Relaxed surfaces of Gd2BeSi3 (Fmmm)

Miller indices refer to the conventional cell with roughly a = 7.9 Å, b = 8.1 Å, c = 13.6 Å. A slab's termination, or an adsorbate's site, needn't be the most stable one. Unless it was free, the lattice is the bulk crystal's, which may come from another functional.

A (111) slab (8 Be, 16 Gd and 24 Si atoms), relaxed in RPBE:
48
Lattice="7.9189 0 0 -3.9651 10.7825 0 0 0 24.137" pbc="T T F"
Si -0.054 4.774 7.644
Si 1.923 10.165 7.644
Si 4.01 4.814 7.687
Si -1.932 10.205 7.687
Gd 0.002 1.588 8.114
Gd 3.967 1.622 8.114
Gd -1.975 7.013 8.114
Gd 1.979 6.979 8.114
Si 1.973 3.911 8.536
Be 5.95 4.037 8.541
Si 3.95 9.303 8.536
Be 0.008 9.428 8.541
Si 5.953 2.56 10.203
Si 0.011 7.951 10.203
Be 1.981 2.529 10.28
Be 3.958 7.92 10.28
Gd 3.959 4.821 10.76
Gd 0.004 4.856 10.79
Gd -1.983 10.213 10.76
Gd 1.981 10.247 10.79
Si 0.081 1.784 11.119
Si 3.895 1.775 11.134
Si -2.047 7.166 11.134
Si 2.058 7.175 11.119
Si 0.07 0.292 13.003
Si 3.884 0.283 13.018
Si -2.058 5.674 13.018
Si 2.047 5.683 13.003
Gd 5.938 2.602 13.347
Gd -0.004 7.993 13.347
Gd 1.983 2.637 13.377
Gd 3.96 8.028 13.377
Si -0.011 4.898 13.934
Be 3.961 4.93 13.857
Be -1.981 10.321 13.857
Si 1.966 10.289 13.934
Be -0.008 3.421 15.596
Si 3.969 3.547 15.601
Be 1.969 8.812 15.596
Si -1.973 8.938 15.601
Gd -0.002 0.445 16.023
Gd 3.963 0.479 16.023
Gd 1.975 5.837 16.023
Gd -1.979 5.87 16.023
Si 1.932 2.645 16.45
Si 3.909 8.036 16.45
Si 5.996 2.684 16.493
Si 0.054 8.075 16.493

A (111) slab with H added as an adsorbate (8 Be, 16 Gd, 1 H and 24 Si atoms), relaxed in RPBE with the first 28 atoms held:
49
Lattice="7.9189 0 0 3.9538 10.7825 0 0 0 24.137" pbc="T T F"
Si 4.01 4.814 6.437
Si 7.865 4.774 6.394
Si 5.987 10.205 6.437
Si 9.842 10.165 6.394
Gd 3.967 1.622 6.864
Gd 7.921 1.588 6.864
Gd 5.944 7.013 6.864
Gd 9.897 6.979 6.864
Si 1.973 3.911 7.286
Be 5.95 4.037 7.291
Si 3.95 9.303 7.286
Be 7.926 9.428 7.291
Be 1.981 2.529 9.03
Si 5.953 2.56 8.953
Be 3.958 7.92 9.03
Si 7.93 7.951 8.953
Gd 3.959 4.821 9.51
Gd 7.923 4.856 9.54
Gd 5.936 10.213 9.51
Gd 9.9 10.247 9.54
Si 3.895 1.775 9.884
Si 8 1.784 9.869
Si 5.872 7.166 9.884
Si 9.977 7.175 9.869
Si 3.884 0.283 11.768
Si 7.989 0.292 11.753
Si 5.861 5.674 11.768
Si 9.966 5.683 11.753
Gd 1.973 2.647 12.142
Gd 5.94 2.612 12.114
Gd 3.956 8.022 12.133
Gd 7.916 7.977 12.092
Be 3.962 4.924 12.613
Si 7.906 4.864 12.62
Be 5.933 10.32 12.596
Si 9.888 10.275 12.662
Be 9.899 8.824 14.342
Si 5.932 8.927 14.327
Si 3.966 3.554 14.386
Be 7.912 3.6 14.609
Gd 7.914 0.442 14.779
Gd 3.962 0.453 14.761
Gd 9.841 5.831 14.778
Gd 5.996 5.86 14.78
Si 1.962 2.565 15.178
Si 5.954 2.59 15.214
Si 3.907 8.076 15.237
Si 7.969 8.118 15.229
H 7.919 4.822 15.482
